Relaxed surfaces of MgSrMo3O8 (P63mc)

Miller indices refer to the conventional cell with roughly a = 5.8 Å, c = 12.3 Å. A slab's termination, or an adsorbate's site, needn't be the most stable one. Unless it was free, the lattice is the bulk crystal's, which may come from another functional.

A (0001) slab (4 Mg, 12 Mo, 32 O and 4 Sr atoms), relaxed in r2SCAN+U with the first 18 atoms held:
52
Lattice="5.8304 0 0 0 10.0985 0 0 0 27.7763" pbc="T T F"
O 2.915 1.683 11.637
O 0 6.732 11.637
O 0 1.731 11.89
O 1.416 4.183 11.89
O 4.415 4.183 11.89
O 2.915 6.781 11.89
O 1.499 9.233 11.89
O 4.331 9.233 11.89
Sr 0 3.366 13.888
Sr 2.915 8.415 13.888
O 2.915 1.683 15.411
O 0 6.732 15.411
O 0 1.721 15.847
O 1.425 4.189 15.847
O 4.405 4.189 15.847
O 2.915 6.77 15.847
O 1.49 9.238 15.847
O 4.34 9.238 15.847
Sr 0 6.696 7.992
O 0 3.404 9.207
O 2.915 8.387 9.203
O 1.429 5.917 9.634
O 4.401 5.917 9.634
O 0 8.362 9.632
O 1.446 0.822 9.728
O 4.384 0.822 9.728
O 2.915 3.384 9.722
Mo 1.313 2.607 10.614
Mo 4.517 2.607 10.614
Mo 2.915 9.953 10.597
Mo 0 4.821 10.691
Mo 1.636 7.684 10.678
Mo 4.195 7.684 10.678
Mg 2.915 5.051 10.811
Mg 0 0.004 10.864
Mo 2.915 0.15 16.813
Mo 1.616 2.449 16.818
Mo 4.215 2.449 16.818
Mg 2.915 5.063 16.911
Mo 0 5.275 16.885
Mo 1.281 7.457 16.884
Mo 4.55 7.457 16.884
Mg 0 10.09 16.918
O 2.915 8.446 17.845
O 0 3.335 17.85
O 1.452 5.886 18.044
O 4.379 5.886 18.044
O 0 8.421 18.029
O 1.502 0.87 18.093
O 4.328 0.87 18.093
O 2.915 3.303 18.104
Sr 2.915 1.657 19.727

A (11-20) slab (8 Mg, 24 Mo, 64 O and 8 Sr atoms), relaxed in r2SCAN+U:
104
Lattice="10.0985 0 0 0 12.3763 0 0 0 27.1257" pbc="T T F"
O 6.472 1.155 7.483
O 9.65 2.723 7.534
O 3.626 7.343 7.483
O 0.448 8.911 7.534
Mo 7.875 2.165 8.044
Mo 2.223 8.353 8.044
Mg 5.24 0.909 8.917
Mg 4.859 7.098 8.917
O 7.129 3.541 9.079
O 2.969 9.729 9.079
O 8.785 0.825 9.18
O 1.313 7.013 9.18
Mo 0.122 2.356 9.341
O 1.81 3.227 9.33
Mo 9.977 8.544 9.341
O 8.289 9.415 9.33
O 3.434 0.986 9.408
O 6.665 7.174 9.408
Mo 7.932 2.219 10.461
Mo 2.167 8.407 10.461
O 6.129 1.165 10.646
O 9.507 3.58 10.632
O 3.97 7.353 10.646
O 0.592 9.768 10.632
O 1.063 1.248 10.678
Mo 2.917 2.26 10.727
O 4.351 3.582 10.708
Sr 7.735 5.33 10.714
O 9.035 7.436 10.678
Mo 7.181 8.449 10.727
O 5.748 9.77 10.708
Sr 2.363 11.518 10.714
Mo 5.077 2.303 12.038
O 6.985 3.312 12.047
Mo 5.021 8.491 12.038
O 3.114 9.5 12.047
O 3.636 0.814 12.103
O 8.61 1.255 12.122
O 1.929 3.436 12.116
Sr 3.23 5.494 12.09
O 6.462 7.002 12.103
O 1.489 7.443 12.122
O 8.17 9.624 12.116
Sr 6.868 11.682 12.09
Mg 0.235 2.384 12.157
Mg 9.864 8.572 12.157
Mo 2.885 2.266 13.397
Mo 7.213 8.454 13.397
O 6.158 1.286 13.49
O 4.39 3.534 13.491
O 3.94 7.474 13.49
O 5.708 9.722 13.491
O 1.109 1.286 13.636
O 9.44 3.534 13.635
O 8.99 7.474 13.636
O 0.659 9.722 13.635
Mo 7.935 2.266 13.729
Mo 2.164 8.454 13.729
O 8.686 0.814 15.022
O 3.561 1.255 15.003
Mg 5.284 2.384 14.969
O 6.978 3.436 15.01
Sr 8.279 5.494 15.036
O 1.413 7.002 15.022
O 6.538 7.443 15.003
Mg 4.815 8.572 14.969
O 3.12 9.624 15.01
Sr 1.819 11.682 15.036
Mo 0.028 2.303 15.088
O 1.935 3.312 15.079
Mo 10.07 8.491 15.088
O 8.163 9.5 15.079
O 6.113 1.248 16.447
Mo 7.966 2.26 16.399
O 9.4 3.582 16.418
Sr 2.686 5.33 16.411
O 3.986 7.436 16.447
Mo 2.132 8.449 16.399
O 0.699 9.77 16.418
Sr 7.413 11.518 16.411
O 1.08 1.165 16.48
O 4.457 3.58 16.493
O 9.019 7.353 16.48
O 5.641 9.768 16.493
Mo 2.883 2.219 16.664
Mo 7.216 8.407 16.664
O 8.483 0.986 17.717
O 1.616 7.174 17.717
Mo 5.171 2.356 17.785
O 6.859 3.227 17.796
Mo 4.927 8.544 17.785
O 3.24 9.415 17.796
O 3.736 0.825 17.946
O 6.362 7.013 17.946
O 2.08 3.541 18.047
O 8.019 9.729 18.047
Mg 0.191 0.909 18.209
Mg 9.908 7.098 18.209
Mo 2.826 2.165 19.082
Mo 7.273 8.353 19.082
O 1.423 1.155 19.643
O 4.601 2.723 19.591
O 8.675 7.343 19.643
O 5.498 8.911 19.591

A (0001) slab (2 Mg, 6 Mo, 16 O and 2 Sr atoms), relaxed in r2SCAN+U with the first 9 atoms held:
26
Lattice="5.8304 0 0 -2.9152 5.0492 0 0 0 25.7781" pbc="T T F"
Mo -1.291 2.621 10.66
Mo 1.291 2.621 10.66
Mo 0 4.857 10.66
Mg 0 0 10.777
O 2.915 1.683 11.637
O 0 1.731 11.89
O -1.416 4.183 11.89
O 1.416 4.183 11.89
Sr 0 3.366 13.888
Sr 2.915 1.683 7.902
O 0 3.366 9.198
O 1.491 0.861 9.612
O 4.339 0.861 9.612
O 2.915 3.327 9.612
O 2.915 1.683 15.418
O 0 1.764 15.762
O -1.388 4.167 15.762
O 1.388 4.167 15.762
Mg 0 0 16.746
Mo 2.915 0.187 16.842
Mo 1.62 2.431 16.842
Mo 4.211 2.431 16.842
O 0 3.366 17.77
O 1.429 0.825 17.921
O 4.401 0.825 17.921
O 2.915 3.399 17.921

A (10-10) slab (6 Mg, 18 Mo, 48 O and 6 Sr atoms), relaxed in r2SCAN+U with the first 33 atoms held:
78
Lattice="5.8304 0 0 0 12.3763 0 0 0 29.7304" pbc="T T F"
O 1.416 4.216 11.932
O 4.415 4.216 11.932
O 1.425 8.173 11.926
O 4.405 8.173 11.926
O 0 1.549 12.749
Sr 0 6.214 12.749
O 0 10.151 12.749
O 2.915 1.985 12.787
O 2.915 10.404 12.798
Mo 1.291 2.986 13.495
Mo 4.539 2.986 13.495
Mo 1.624 9.174 13.687
Mo 4.206 9.174 13.687
Sr 2.915 0.026 14.432
O 2.915 3.963 14.432
O 0 4.216 14.384
O 2.915 7.737 14.432
O 0 8.173 14.395
O 1.499 10.404 15.25
O 4.331 10.404 15.25
O 1.49 1.985 15.255
O 4.34 1.985 15.255
Mo 2.915 9.174 15.923
Mg 0 3.104 16.115
Mg 0 9.292 16.115
Mo 2.915 2.986 16.308
O 1.499 4.216 16.981
O 4.331 4.216 16.981
O 1.49 8.173 16.976
O 4.34 8.173 16.976
O 2.915 1.549 17.798
Sr 2.915 6.214 17.798
O 2.915 10.151 17.798
O 2.848 3.249 7.039
O 5.784 2.111 7.606
O 2.914 9.954 7.716
O 0.005 10.519 7.807
Mo 4.207 2.939 8.323
Mo 1.498 2.996 8.334
Mo 1.287 9.25 8.675
Mo 4.523 9.315 8.662
O 5.801 7.767 9.288
Sr 5.821 0.091 9.386
O 5.723 4.001 9.374
O 2.846 4.136 9.36
O 2.922 8.182 9.381
Sr 4.045 6.05 9.816
O 1.357 1.995 10.195
O 4.406 1.988 10.216
O 1.422 10.47 10.178
O 4.425 10.485 10.197
Mo 0.009 9.175 10.875
Mg 2.881 2.972 11.005
Mg 2.91 9.377 11.067
Mo 5.815 2.954 11.253
O 0 2.015 17.829
O 0 10.409 17.829
Mo 1.642 2.966 18.553
Mo 4.188 2.966 18.553
Mo 1.293 9.198 18.744
Mo 4.537 9.198 18.744
Sr 0 12.344 19.448
O 0 4.066 19.486
O 2.915 4.168 19.477
O 2.915 8.185 19.46
O 0 7.732 19.6
O 1.391 1.954 20.263
O 4.44 1.954 20.263
O 1.367 10.367 20.361
O 4.463 10.367 20.36
Mo 0.001 8.935 21.13
Mo 0 3.3 21.236
Mg 2.915 2.856 21.285
Mg 2.916 9.307 21.26
O 1.384 8.507 22.145
O 4.447 8.509 22.146
O 1.405 3.643 22.223
O 4.426 3.642 22.223

A (10-11) slab (6 Mg, 18 Mo, 48 O and 6 Sr atoms), relaxed in r2SCAN+U with the first 30 atoms held:
78
Lattice="5.8304 0 0 2.9152 13.3666 0 0 0 29.4616" pbc="T T F"
O 2.915 0.491 12.361
O 5.83 0.743 12.411
O 4.405 11.715 12.375
O 7.255 11.715 12.375
O 5.83 6.856 13.14
O 2.915 7.072 13.28
Mo 1.624 5.597 13.639
Mo 4.206 5.597 13.639
Mg 2.915 12.425 13.594
Mo 5.83 12.244 13.728
O 2.915 3.985 13.786
O 5.83 4.403 13.916
O 5.83 10.35 14.565
O 2.915 10.74 14.765
O 4.415 13.129 14.816
O 7.246 13.129 14.816
Sr 2.915 8.305 15.549
O 1.499 6.146 15.551
O 4.331 6.146 15.551
Mo 2.915 4.752 15.709
Mo 4.539 11.399 15.798
Mo 7.121 11.399 15.798
Mg 5.83 4.789 15.932
Sr 2.915 1.303 16.328
O 1.49 3.428 16.306
O 4.34 3.428 16.306
O 2.915 11.95 17.036
O 4.34 9.807 17.05
O 7.32 9.807 17.05
O 5.83 12.202 17.087
O 1.387 0.544 7.696
O 4.443 0.545 7.696
O 5.832 7.817 7.778
O 2.917 8.179 8.33
Mo 5.83 0.571 8.787
Mg 2.915 1.003 8.81
Mo 4.462 7.135 8.936
Mo 7.202 7.136 8.937
O 5.832 5.583 9.213
O 2.917 5.944 9.284
O 2.915 12.269 9.787
O 1.368 1.621 10.033
O 4.462 1.621 10.033
O 5.83 12.633 10.085
O 4.416 8.059 10.662
O 7.248 8.06 10.662
Sr 5.831 10.22 10.94
Mo 5.832 6.576 10.979
Mo 4.207 13.327 11.12
Mo 7.454 13.327 11.12
Mg 2.917 6.747 11.29
Sr 5.83 3.2 11.509
O 1.454 5.325 11.669
O 4.379 5.327 11.667
O 2.849 5.061 17.865
O 5.806 5.174 17.914
Mo 1.272 3.674 18.32
Mo 4.497 3.756 18.344
Mg 5.848 10.509 18.268
Mo 2.938 10.37 18.403
O 5.772 2.082 18.514
O 2.884 2.503 18.581
Sr 7.216 6.707 19.127
O 2.938 8.53 19.515
O 4.379 11.359 19.466
O 7.37 11.385 19.464
O 5.894 8.903 19.565
O 1.385 4.302 20.202
Mo 5.796 2.841 20.348
O 4.332 4.181 20.276
Mo 4.248 9.755 20.533
Mg 2.912 2.671 20.641
Mo 7.481 9.818 20.576
Sr 2.98 13.025 20.845
O 4.496 1.62 21.017
O 1.307 1.734 21.112
O 5.87 10.114 21.684
O 2.971 10.723 21.756
